Relaxed point defects in Mg4Ta2O9 (P-3c1)

Each is one defect in a periodic cell, named by the atoms that it adds and removes. Nearby atoms may have rearranged, and its site needn't be the most stable one. Unless it was free, the lattice is the bulk crystal's, which may come from another functional.

One interstitial Cu atom (CuMg72O162Ta36, charge +1), relaxed in r2SCAN:
271
Lattice="-15.4669 0 0 -7.7335 -13.3947 0 -7.7335 4.4649 14.0305" pbc="T T T"
Mg -12.883 -10.42 0.228
Mg -7.738 -10.427 0.22
Mg -10.311 -5.955 0.228
Mg -15.471 -5.945 0.218
Mg -5.16 -5.95 0.227
Mg -12.892 -1.496 0.227
Mg -7.723 -1.491 0.219
Mg -2.576 -1.49 0.229
O -17.082 -11.987 1.144
O -22.222 -11.971 1.195
O -11.916 -11.972 1.188
O -19.855 -10.47 1.167
O -14.73 -10.481 1.199
O -9.562 -10.485 1.186
O -17.183 -8.816 1.165
O -12.033 -8.8 1.192
O -6.878 -8.803 1.18
O -19.651 -7.516 1.197
O -14.493 -7.503 1.179
O -9.339 -7.509 1.187
O -17.299 -6.025 1.194
O -12.144 -6.02 1.187
O -6.986 -6.023 1.191
O -14.609 -4.338 1.186
O -9.451 -4.337 1.188
O -4.297 -4.338 1.189
O -17.073 -3.044 1.187
O -11.915 -3.042 1.191
O -6.761 -3.041 1.187
O -14.719 -1.556 1.188
O -9.561 -1.565 1.181
O -4.406 -1.557 1.186
O -12.022 0.133 1.198
O -6.873 0.131 1.195
O -1.717 0.129 1.186
Ta -20.652 -8.918 2.006
Ta -15.438 -8.908 2.005
Ta -10.31 -8.934 2.001
Ta -18.046 -4.462 2.003
Ta -12.892 -4.467 2
Ta -7.731 -4.465 2.001
Ta -15.47 -0.007 2.003
Ta -10.308 -0.043 2.005
Ta -5.144 -0.005 2.003
Cu -17.977 -10.479 2.297
Mg -20.645 -11.925 2.684
Mg -15.429 -11.923 2.683
Mg -10.308 -11.908 2.674
Mg -18.053 -7.42 2.684
Mg -12.871 -7.437 2.676
Mg -7.746 -7.432 2.676
Mg -15.468 -2.98 2.674
Mg -10.314 -2.999 2.676
Mg -5.156 -2.977 2.674
O -23.941 -12.105 3.508
O -13.622 -12.1 3.513
O -21.354 -10.22 3.511
O -11.053 -10.222 3.508
O -19.098 -8.948 3.549
O -13.985 -8.939 3.504
O -8.815 -8.932 3.507
O -16.22 -7.66 3.511
O -21.356 -7.643 3.504
O -11.051 -7.641 3.509
O -18.797 -5.755 3.513
O -13.639 -5.763 3.507
O -8.48 -5.753 3.51
O -16.555 -4.471 3.509
O -11.402 -4.473 3.509
O -6.244 -4.464 3.509
O -18.789 -3.177 3.509
O -13.635 -3.179 3.508
O -8.481 -3.17 3.507
O -16.212 -1.292 3.509
O -11.057 -1.283 3.505
O -5.903 -1.289 3.509
O -13.975 -0.01 3.513
O -8.832 0.016 3.51
O -3.663 -0.004 3.509
O -18.804 -12.067 3.553
O -16.237 -10.254 3.553
Mg -23.202 -10.423 4.346
Mg -15.469 -5.953 4.346
Mg -10.311 -5.955 4.347
Mg -18.043 -1.491 4.348
Mg -7.73 -1.489 4.346
Mg -12.879 -10.422 4.353
Mg -20.624 -5.945 4.353
Mg -12.896 -1.497 4.352
Mg -18.056 -10.411 4.662
Ta -20.632 -8.927 5.034
Ta -15.461 -8.927 5.036
Ta -10.307 -8.932 5.017
Ta -18.044 -4.466 5.02
Ta -12.892 -4.469 5.016
Ta -7.734 -4.463 5.017
Ta -15.467 -0.001 5.02
Ta -10.31 -0.006 5.035
Ta -5.154 -0.002 5.02
O -24.805 -10.357 5.829
O -14.496 -10.353 5.837
O -22.348 -9.056 5.829
O -12.029 -9.061 5.827
O -19.878 -7.379 5.837
O -14.714 -7.377 5.829
O -9.563 -7.378 5.829
O -22.229 -5.889 5.828
O -17.074 -5.897 5.83
O -11.918 -5.892 5.829
O -19.762 -4.596 5.833
O -14.61 -4.598 5.829
O -9.453 -4.594 5.829
O -17.297 -2.914 5.832
O -12.142 -2.914 5.827
O -6.986 -2.91 5.829
O -19.65 -1.425 5.832
O -14.495 -1.425 5.832
O -9.341 -1.429 5.828
O -17.184 -0.131 5.832
O -12.028 -0.131 5.837
O -6.878 -0.126 5.83
O -14.714 1.554 5.83
O -4.408 1.551 5.833
O -19.665 -10.332 5.902
O -17.163 -9.06 5.9
O -9.579 1.536 5.9
Mg -23.204 -7.438 6.792
Mg -18.048 -7.433 6.818
Mg -12.883 -7.442 6.792
Mg -20.62 -2.976 6.791
Mg -15.469 -2.977 6.79
Mg -10.313 -2.983 6.79
Mg -18.043 1.484 6.791
Mg -12.896 1.481 6.818
Mg -7.726 1.485 6.817
Mg -23.203 -10.424 7.245
Mg -12.884 -10.421 7.248
Mg -15.47 -5.95 7.245
Mg -10.311 -5.954 7.233
Mg -20.624 -5.949 7.247
Mg -18.044 -1.49 7.245
Mg -12.894 -1.493 7.247
Mg -7.728 -1.489 7.245
Mg -18.045 -10.419 7.384
O -26.521 -10.489 8.196
O -21.376 -10.483 8.214
O -16.204 -10.489 8.235
O -24.056 -8.804 8.193
O -18.905 -8.789 8.235
O -13.746 -8.801 8.2
O -21.596 -7.506 8.2
O -16.434 -7.503 8.214
O -11.281 -7.507 8.195
O -23.949 -6.018 8.195
O -18.795 -6.017 8.207
O -13.641 -6.021 8.193
O -21.479 -4.331 8.196
O -16.329 -4.336 8.201
O -11.171 -4.338 8.193
O -19.016 -3.041 8.202
O -13.868 -3.043 8.195
O -8.704 -3.038 8.192
O -21.368 -1.552 8.201
O -16.215 -1.554 8.202
O -11.059 -1.557 8.199
O -18.903 0.127 8.202
O -13.749 0.125 8.206
O -8.591 0.123 8.212
O -16.438 1.42 8.202
O -11.293 1.416 8.235
O -6.124 1.424 8.207
Ta -25.777 -8.933 9.001
Ta -20.637 -8.928 9.028
Ta -15.457 -8.92 9.029
Ta -23.2 -4.464 9
Ta -18.045 -4.463 9.019
Ta -12.891 -4.467 8.999
Ta -20.62 -0.002 9.018
Ta -15.469 -0.003 9.018
Ta -10.307 -0.015 9.028
Mg -23.196 -7.439 9.681
Mg -18.048 -7.441 9.703
Mg -12.888 -7.448 9.681
Mg -20.62 -2.977 9.685
Mg -15.47 -2.976 9.685
Mg -10.317 -2.976 9.68
Mg -18.045 1.484 9.685
Mg -12.889 1.484 9.702
Mg -7.73 1.488 9.702
O -27.266 -8.942 10.509
O -22.115 -8.925 10.529
O -16.956 -8.93 10.534
O -25.026 -7.649 10.501
O -19.881 -7.638 10.535
O -14.715 -7.641 10.53
O -17.301 -5.757 10.528
O -12.155 -5.758 10.5
O -22.448 -5.75 10.51
O -24.687 -4.455 10.5
O -19.535 -4.463 10.528
O -14.385 -4.468 10.521
O -22.455 -3.171 10.521
O -17.298 -3.175 10.526
O -12.155 -3.171 10.507
O -19.877 -1.293 10.526
O -14.724 -1.294 10.527
O -9.57 -1.296 10.528
O -22.112 -0.001 10.527
O -16.958 -0.001 10.526
O -11.802 -0.005 10.534
O -19.875 1.288 10.527
O -14.722 1.289 10.528
O -9.566 1.288 10.533
O -17.296 3.17 10.522
O -12.145 3.174 10.534
O -6.984 3.175 10.535
Mg -25.779 -5.954 11.244
Mg -20.62 -5.952 11.361
Mg -15.472 -5.959 11.359
Mg -23.202 -1.484 11.359
Mg -18.045 -1.49 11.361
Mg -12.892 -1.487 11.361
Mg -20.622 2.972 11.361
Mg -15.461 2.974 11.359
Mg -10.311 2.976 11.367
Ta -25.775 -8.949 12.012
Ta -20.615 -8.929 12.038
Ta -15.469 -8.939 12.038
Ta -23.187 -4.453 12.012
Ta -18.043 -4.466 12.033
Ta -12.909 -4.459 12.01
Ta -20.623 -0.003 12.032
Ta -15.468 0 12.033
Ta -10.316 0.005 12.037
O -24.063 -9.058 12.845
O -26.555 -7.379 12.784
O -16.209 -7.379 12.849
O -24.159 -5.91 12.786
O -19.015 -5.887 12.85
O -13.852 -5.887 12.849
O -26.627 -4.565 12.781
O -16.323 -4.597 12.847
O -23.949 -2.919 12.847
O -18.789 -2.913 12.849
O -13.637 -2.915 12.85
O -21.596 -1.427 12.846
O -16.44 -1.423 12.849
O -24.062 -0.134 12.849
O -18.905 -0.134 12.849
O -21.367 1.55 12.85
O -16.214 1.554 12.847
O -13.86 3.043 12.849
O -29.215 -9.068 12.853
O -18.9 -9.06 12.853
O -21.365 -7.374 12.852
O -21.485 -4.595 12.851
O -11.289 -1.421 12.852
O -13.751 -0.132 12.85
O -11.06 1.555 12.853
O -19.013 3.042 12.851
O -8.706 3.036 12.853
Mg -28.367 -7.456 13.795
Mg -23.185 -7.446 13.791
Mg -18.043 -7.442 13.806
Mg -25.784 -2.959 13.794
Mg -20.613 -2.974 13.798
Mg -15.475 -2.973 13.8
Mg -23.199 1.485 13.807
Mg -18.045 1.476 13.799
Mg -12.89 1.486 13.807
Mg -25.79 -5.945 13.969

One interstitial Cu atom (CuMg72O162Ta36, charge +2, atomic moments summing to 1 μB), relaxed in r2SCAN:
271
Lattice="-15.4669 0 0 -7.7335 -13.3947 0 -7.7335 4.4649 14.0305" pbc="T T T"
Mg -12.87 -10.424 0.217
Mg -7.737 -10.436 0.217
Mg -10.311 -5.959 0.228
Mg -15.481 -5.935 0.212
Mg -5.166 -5.943 0.226
Mg -12.893 -1.506 0.22
Mg -7.708 -1.502 0.204
Mg -2.572 -1.491 0.23
O -17.084 -11.988 1.142
O -22.19 -11.957 1.203
O -11.912 -11.973 1.186
O -14.724 -10.481 1.193
O -9.561 -10.485 1.186
O -12.044 -8.798 1.199
O -6.868 -8.814 1.177
O -19.652 -7.511 1.214
O -14.509 -7.499 1.165
O -9.339 -7.515 1.189
O -17.3 -6.055 1.213
O -12.15 -6.021 1.187
O -6.99 -6.029 1.199
O -14.611 -4.338 1.186
O -9.452 -4.34 1.188
O -4.293 -4.342 1.19
O -17.071 -3.053 1.184
O -11.912 -3.04 1.196
O -6.758 -3.046 1.185
O -14.715 -1.551 1.187
O -9.549 -1.579 1.161
O -4.403 -1.558 1.185
O -12.013 0.133 1.188
O -6.873 0.128 1.189
O -1.704 0.133 1.184
O -19.719 -10.447 1.276
O -17.237 -8.937 1.258
Ta -20.675 -8.878 2.04
Ta -15.399 -8.911 2
Ta -10.314 -8.939 2.001
Ta -18.044 -4.465 2.004
Ta -12.894 -4.465 2.001
Ta -7.733 -4.463 2.002
Ta -10.295 -0.068 1.969
Ta -15.459 0.001 2.002
Ta -5.14 -0.006 1.999
Cu -18.02 -10.418 2.373
Mg -20.642 -11.915 2.688
Mg -15.434 -11.944 2.661
Mg -10.305 -11.908 2.672
Mg -18.054 -7.404 2.713
Mg -12.86 -7.429 2.675
Mg -7.771 -7.421 2.68
Mg -15.469 -2.976 2.671
Mg -10.319 -3.004 2.675
Mg -5.153 -2.98 2.672
O -23.934 -12.099 3.504
O -13.634 -12.102 3.506
O -18.746 -11.949 3.477
O -16.355 -10.284 3.482
O -21.349 -10.207 3.524
O -11.059 -10.222 3.506
O -14.019 -8.974 3.486
O -8.821 -8.93 3.508
O -16.211 -7.668 3.514
O -21.36 -7.633 3.502
O -11.055 -7.64 3.51
O -13.64 -5.768 3.509
O -18.803 -5.749 3.522
O -8.488 -5.747 3.514
O -16.556 -4.471 3.507
O -11.405 -4.47 3.511
O -6.25 -4.46 3.512
O -18.784 -3.177 3.505
O -13.637 -3.178 3.509
O -8.49 -3.165 3.507
O -16.204 -1.283 3.503
O -5.9 -1.29 3.505
O -11.07 -1.235 3.485
O -13.966 0.001 3.512
O -8.837 0.003 3.499
O -3.666 0.001 3.507
O -19.095 -8.922 3.593
Mg -15.47 -5.932 4.347
Mg -18.041 -1.486 4.344
Mg -7.716 -1.498 4.342
Mg -23.208 -10.419 4.351
Mg -12.882 -10.437 4.354
Mg -10.316 -5.954 4.353
Mg -20.627 -5.931 4.366
Mg -12.901 -1.489 4.352
Mg -18.071 -10.398 4.741
Ta -15.476 -8.893 5.044
Ta -10.315 -8.932 5.018
Ta -18.046 -4.46 5.024
Ta -12.891 -4.462 5.019
Ta -7.74 -4.462 5.02
Ta -15.468 0.006 5.019
Ta -10.281 -0.01 5.025
Ta -5.158 -0.006 5.017
Ta -20.639 -8.924 5.06
O -24.811 -10.355 5.828
O -14.526 -10.353 5.797
O -12.045 -9.06 5.818
O -22.359 -9.048 5.833
O -19.887 -7.371 5.846
O -14.715 -7.382 5.84
O -9.572 -7.378 5.832
O -22.234 -5.886 5.831
O -17.072 -5.896 5.827
O -11.924 -5.887 5.832
O -19.763 -4.591 5.838
O -14.61 -4.598 5.83
O -9.459 -4.59 5.833
O -17.295 -2.909 5.83
O -12.138 -2.903 5.821
O -6.993 -2.906 5.83
O -19.653 -1.423 5.83
O -14.49 -1.417 5.83
O -9.348 -1.42 5.834
O -17.184 -0.128 5.828
O -12.014 -0.104 5.796
O -6.886 -0.128 5.822
O -14.715 1.561 5.829
O -4.419 1.553 5.829
O -19.676 -10.324 5.932
O -17.163 -9.048 5.912
O -9.58 1.536 5.902
Mg -23.213 -7.433 6.799
Mg -18.056 -7.419 6.834
Mg -12.874 -7.439 6.804
Mg -20.623 -2.972 6.795
Mg -15.469 -2.972 6.793
Mg -10.318 -2.987 6.802
Mg -18.048 1.484 6.789
Mg -12.902 1.478 6.826
Mg -7.726 1.485 6.82
Mg -12.886 -10.421 7.243
Mg -10.314 -5.952 7.238
Mg -18.044 -1.488 7.246
Mg -12.893 -1.492 7.244
Mg -23.208 -10.424 7.251
Mg -20.63 -5.943 7.258
Mg -15.473 -5.939 7.26
Mg -7.724 -1.489 7.253
Mg -18.05 -10.419 7.437
O -26.525 -10.489 8.19
O -21.379 -10.482 8.218
O -16.201 -10.487 8.234
O -24.058 -8.803 8.194
O -18.907 -8.783 8.241
O -13.748 -8.802 8.192
O -21.6 -7.503 8.203
O -16.434 -7.5 8.215
O -11.282 -7.506 8.198
O -23.954 -6.016 8.199
O -18.797 -6.013 8.211
O -13.641 -6.022 8.199
O -21.482 -4.326 8.201
O -16.33 -4.331 8.204
O -11.173 -4.339 8.201
O -19.017 -3.039 8.203
O -13.865 -3.044 8.196
O -8.707 -3.036 8.196
O -21.369 -1.551 8.202
O -16.213 -1.554 8.2
O -11.061 -1.556 8.194
O -18.906 0.129 8.198
O -13.747 0.123 8.201
O -8.593 0.124 8.21
O -16.439 1.418 8.2
O -11.296 1.41 8.239
O -6.127 1.425 8.199
Ta -25.778 -8.937 8.998
Ta -20.644 -8.925 9.032
Ta -15.454 -8.917 9.03
Ta -23.203 -4.463 9.003
Ta -18.048 -4.457 9.021
Ta -12.894 -4.466 9.007
Ta -20.62 0.001 9.016
Ta -15.468 -0.004 9.016
Ta -10.307 -0.021 9.031
Mg -23.197 -7.44 9.684
Mg -18.048 -7.439 9.709
Mg -12.886 -7.449 9.685
Mg -20.622 -2.976 9.689
Mg -15.469 -2.977 9.688
Mg -10.318 -2.978 9.684
Mg -18.045 1.479 9.682
Mg -12.889 1.482 9.706
Mg -7.731 1.488 9.703
O -27.266 -8.946 10.509
O -22.114 -8.925 10.531
O -16.954 -8.931 10.535
O -25.026 -7.653 10.501
O -19.881 -7.638 10.537
O -14.712 -7.642 10.531
O -17.298 -5.756 10.53
O -12.155 -5.761 10.509
O -22.448 -5.749 10.511
O -24.688 -4.455 10.506
O -19.534 -4.461 10.531
O -14.381 -4.471 10.532
O -22.46 -3.17 10.531
O -17.296 -3.175 10.529
O -12.15 -3.176 10.517
O -19.879 -1.293 10.525
O -14.721 -1.296 10.526
O -9.571 -1.301 10.53
O -22.114 -0.001 10.525
O -16.956 -0.004 10.524
O -11.801 -0.01 10.536
O -19.876 1.286 10.526
O -14.72 1.285 10.525
O -9.566 1.285 10.534
O -17.296 3.166 10.518
O -12.142 3.174 10.534
O -6.984 3.175 10.533
Mg -25.777 -5.959 11.228
Mg -20.618 -5.953 11.359
Mg -15.47 -5.962 11.361
Mg -23.205 -1.481 11.358
Mg -18.045 -1.49 11.36
Mg -12.892 -1.491 11.363
Mg -20.623 2.968 11.358
Mg -15.458 2.969 11.352
Mg -10.309 2.973 11.369
Ta -25.773 -8.958 12.005
Ta -20.607 -8.932 12.038
Ta -15.469 -8.944 12.037
Ta -23.185 -4.457 12.013
Ta -18.036 -4.468 12.033
Ta -12.899 -4.462 12.019
Ta -20.625 -0.008 12.029
Ta -15.466 -0.005 12.03
Ta -10.321 0.004 12.038
O -24.063 -9.066 12.842
O -26.557 -7.39 12.789
O -24.147 -5.921 12.79
O -26.622 -4.576 12.806
O -16.315 -4.602 12.848
O -21.604 -1.431 12.843
O -18.909 -0.141 12.849
O -21.368 1.545 12.849
O -16.212 1.551 12.842
O -13.856 3.04 12.847
O -29.214 -9.077 12.851
O -18.894 -9.062 12.854
O -21.357 -7.376 12.852
O -16.199 -7.38 12.852
O -19.011 -5.888 12.851
O -13.829 -5.889 12.879
O -21.483 -4.596 12.854
O -23.961 -2.945 12.882
O -18.784 -2.916 12.852
O -13.632 -2.919 12.859
O -16.44 -1.424 12.85
O -11.29 -1.422 12.858
O -24.065 -0.142 12.851
O -13.75 -0.135 12.851
O -11.058 1.554 12.854
O -19.011 3.036 12.851
O -8.705 3.033 12.853
Mg -28.362 -7.478 13.783
Mg -23.174 -7.463 13.773
Mg -18.038 -7.444 13.803
Mg -25.803 -2.961 13.797
Mg -20.608 -2.972 13.786
Mg -15.477 -2.972 13.794
Mg -23.199 1.484 13.802
Mg -18.043 1.463 13.787
Mg -12.885 1.484 13.804
Mg -25.764 -5.981 13.956
